Relaxed structures from a DFT study of these cases:
- interstitial O in Ta (Im-3m)
- a neutral Ta vacancy in Ta (Im-3m)
- O trapped at a vacancy in Ta (Im-3m)
- O migration by the interstitial mechanism in Ta (Im-3m)

They can include metastable forms, forms that only their symmetry keeps from distorting, and reference structures, such as a clean host or a free molecule. Many lattices were held, and may come from another functional. Learned potentials proposed many of the starting structures, and made any amorphous part.

A supercell (1 O and 108 Ta atoms), relaxed in r2SCAN:
109
Lattice="9.9226 -9.9226 0 9.9226 0 -9.9226 9.9226 0 9.9226" pbc="T T T"
Ta 17.817 -8.269 -8.267
O 19.844 -8.269 -8.268
Ta 14.853 -4.951 -8.267
Ta 11.598 -1.644 -8.267
Ta 19.846 -9.883 -6.654
Ta 16.468 -6.58 -6.578
Ta 9.923 -3.276 -6.613
Ta 13.228 -3.3 -6.613
Ta 16.54 -3.315 -6.613
Ta 13.3 -0.036 -6.578
Ta 18.17 -8.269 -4.97
Ta 21.521 -8.269 -4.97
Ta 11.563 -4.956 -4.954
Ta 14.867 -4.957 -4.955
Ta 18.194 -4.968 -4.967
Ta 14.902 -1.659 -4.955
Ta 8.272 -1.647 -4.967
Ta 11.574 -1.647 -4.967
Ta 14.853 -8.269 -4.949
Ta 9.923 -6.614 -3.275
Ta 13.228 -6.615 -3.298
Ta 16.54 -6.615 -3.314
Ta 19.846 -6.614 -3.338
Ta 6.62 -3.308 -3.306
Ta 9.923 -3.308 -3.306
Ta 13.226 -3.308 -3.306
Ta 16.543 -3.308 -3.306
Ta 3.306 -0.001 -3.299
Ta 6.618 -0.001 -3.314
Ta 9.923 -0.001 -3.338
Ta 13.228 -0.001 -3.314
Ta 16.54 -0.001 -3.299
Ta 14.915 -8.269 -1.663
Ta 18.21 -8.269 -1.671
Ta 21.481 -8.269 -1.671
Ta 24.776 -8.269 -1.663
Ta 14.902 -4.957 -1.657
Ta 18.206 -4.956 -1.658
Ta 21.486 -4.956 -1.658
Ta 4.979 -1.659 -1.657
Ta 8.283 -1.66 -1.658
Ta 11.563 -1.66 -1.658
Ta 14.867 -1.659 -1.657
Ta 11.598 -8.269 -1.642
Ta 8.272 -4.968 -1.645
Ta 11.574 -4.968 -1.645
Ta 18.195 -1.647 -1.645
Ta 9.923 -9.883 0.042
Ta 9.923 -6.655 0.042
Ta 13.3 -6.58 -0.034
Ta 16.573 -6.603 -0.011
Ta 19.846 -6.611 -0.003
Ta 23.118 -6.603 -0.011
Ta 3.306 -3.3 0.001
Ta 6.617 -3.315 0.001
Ta 9.923 -3.339 0
Ta 13.228 -3.316 0.001
Ta 16.54 -3.3 0.001
Ta 19.846 -3.276 0
Ta 3.377 -0.035 -0.034
Ta 6.651 -0.012 -0.011
Ta 9.923 -0.005 -0.003
Ta 13.195 -0.012 -0.011
Ta 16.469 -0.035 -0.034
Ta 11.951 -8.269 1.655
Ta 14.945 -8.269 1.655
Ta 18.204 -8.269 1.655
Ta 21.487 -8.269 1.655
Ta 24.746 -8.269 1.655
Ta 8.248 -4.972 1.655
Ta 11.598 -4.972 1.655
Ta 14.916 -4.951 1.655
Ta 18.21 -4.943 1.655
Ta 21.481 -4.943 1.655
Ta 4.993 -1.665 1.655
Ta 8.287 -1.673 1.655
Ta 11.559 -1.673 1.655
Ta 14.853 -1.665 1.655
Ta 18.17 -1.644 1.655
Ta 9.923 -6.655 3.269
Ta 13.3 -6.58 3.344
Ta 16.573 -6.603 3.321
Ta 19.846 -6.611 3.313
Ta 23.118 -6.603 3.321
Ta 9.923 -3.34 3.31
Ta 13.228 -3.315 3.309
Ta 16.54 -3.3 3.309
Ta 6.651 -0.012 3.321
Ta 9.923 -0.005 3.313
Ta 13.195 -0.012 3.321
Ta 16.469 -0.035 3.344
Ta 14.916 -8.269 4.973
Ta 18.21 -8.269 4.981
Ta 21.481 -8.269 4.982
Ta 11.574 -4.968 4.956
Ta 14.902 -4.957 4.968
Ta 18.205 -4.956 4.968
Ta 8.283 -1.66 4.968
Ta 11.563 -1.66 4.968
Ta 14.867 -1.659 4.968
Ta 13.229 -6.615 6.609
Ta 16.54 -6.615 6.624
Ta 9.923 -3.308 6.616
Ta 13.226 -3.308 6.616
Ta 9.923 -0.001 6.648
Ta 18.17 -8.269 8.281
Ta 14.867 -4.957 8.265
Ta 11.574 -1.647 8.277
Ta 16.468 -6.58 9.889

A supercell (1 O and 107 Ta atoms), relaxed in r2SCAN:
108
Lattice="9.9226 -9.9226 0 9.9226 0 -9.9226 9.9226 0 9.9226" pbc="T T T"
Ta 11.458 -1.602 -8.385
Ta 18.268 -8.311 -8.34
Ta 14.885 -4.963 -8.272
Ta 16.572 -9.911 -6.643
Ta 13.242 -6.625 -6.603
Ta 16.554 -6.617 -6.63
Ta 13.217 -3.291 -6.623
Ta 16.531 -3.301 -6.611
Ta 9.922 -0.004 -6.556
Ta 14.884 -8.272 -4.961
Ta 18.182 -8.259 -4.974
Ta 21.508 -8.259 -4.974
Ta 11.573 -4.964 -4.954
Ta 14.884 -4.953 -4.961
Ta 18.195 -4.964 -4.969
Ta 8.257 -1.661 -4.976
Ta 11.588 -1.661 -4.976
Ta 14.884 -1.64 -4.961
Ta 13.196 -9.911 -3.28
Ta 9.922 -6.627 -3.278
Ta 13.214 -6.617 -3.293
Ta 16.526 -6.625 -3.32
Ta 19.845 -6.646 -3.323
Ta 9.922 -3.294 -3.309
Ta 13.237 -3.301 -3.311
Ta 16.55 -3.29 -3.3
Ta 19.845 -3.315 -3.292
Ta 6.606 -0.004 -3.309
Ta 9.922 -0.01 -3.319
Ta 13.238 -0.004 -3.309
Ta 14.861 -8.259 -1.665
Ta 18.18 -8.299 -1.657
Ta 21.51 -8.299 -1.657
Ta 24.829 -8.259 -1.665
Ta 14.883 -4.963 -1.651
Ta 18.155 -5.015 -1.693
Ta 21.535 -5.015 -1.693
Ta 8.254 -4.94 -1.664
Ta 11.591 -4.94 -1.664
Ta 4.932 -1.664 -1.669
Ta 14.913 -1.664 -1.669
Ta 11.5 -8.311 -1.583
Ta 8.262 -1.646 -1.646
Ta 11.583 -1.646 -1.647
Ta 18.311 -1.602 -1.537
Ta 13.274 -9.921 0
Ta 26.416 -9.921 0
Ta 19.845 -6.653 0
Ta 6.644 -6.63 0
Ta 13.201 -6.63 0
Ta 16.519 -6.644 0
Ta 23.171 -6.644 0
Ta 9.922 -6.503 0
Ta 19.845 -3.68 0
Ta 6.598 -3.297 0
Ta 9.922 -3.292 0
Ta 13.247 -3.297 0
Ta 16.561 -3.312 0
Ta 23.13 -3.312 0
O 19.846 -1.563 0
Ta 6.583 -0.012 0
Ta 9.922 -0.003 0
Ta 13.262 -0.012 0
Ta 18.31 -1.602 1.537
Ta 11.5 -8.311 1.583
Ta 8.262 -1.646 1.646
Ta 11.583 -1.646 1.646
Ta 14.861 -8.259 1.665
Ta 18.18 -8.299 1.657
Ta 21.51 -8.299 1.657
Ta 24.829 -8.259 1.665
Ta 14.883 -4.963 1.65
Ta 18.155 -5.014 1.692
Ta 21.535 -5.015 1.692
Ta 8.254 -4.94 1.664
Ta 11.591 -4.94 1.664
Ta 4.932 -1.664 1.668
Ta 14.913 -1.664 1.668
Ta 13.196 -9.91 3.28
Ta 9.922 -6.627 3.277
Ta 13.214 -6.617 3.293
Ta 16.526 -6.625 3.319
Ta 19.845 -6.646 3.323
Ta 9.922 -3.294 3.309
Ta 13.237 -3.301 3.311
Ta 16.55 -3.291 3.3
Ta 19.845 -3.315 3.292
Ta 6.606 -0.004 3.309
Ta 9.922 -0.01 3.319
Ta 13.238 -0.004 3.309
Ta 14.884 -8.272 4.961
Ta 18.182 -8.259 4.974
Ta 21.508 -8.259 4.974
Ta 11.572 -4.964 4.953
Ta 14.884 -4.952 4.961
Ta 18.195 -4.964 4.969
Ta 8.257 -1.661 4.976
Ta 11.588 -1.661 4.976
Ta 14.884 -1.64 4.961
Ta 16.571 -9.91 6.642
Ta 13.241 -6.625 6.603
Ta 16.554 -6.617 6.629
Ta 13.217 -3.291 6.622
Ta 16.531 -3.301 6.611
Ta 9.922 -0.004 6.555
Ta 18.268 -8.311 8.339
Ta 14.884 -4.963 8.272
Ta 11.458 -1.602 8.385
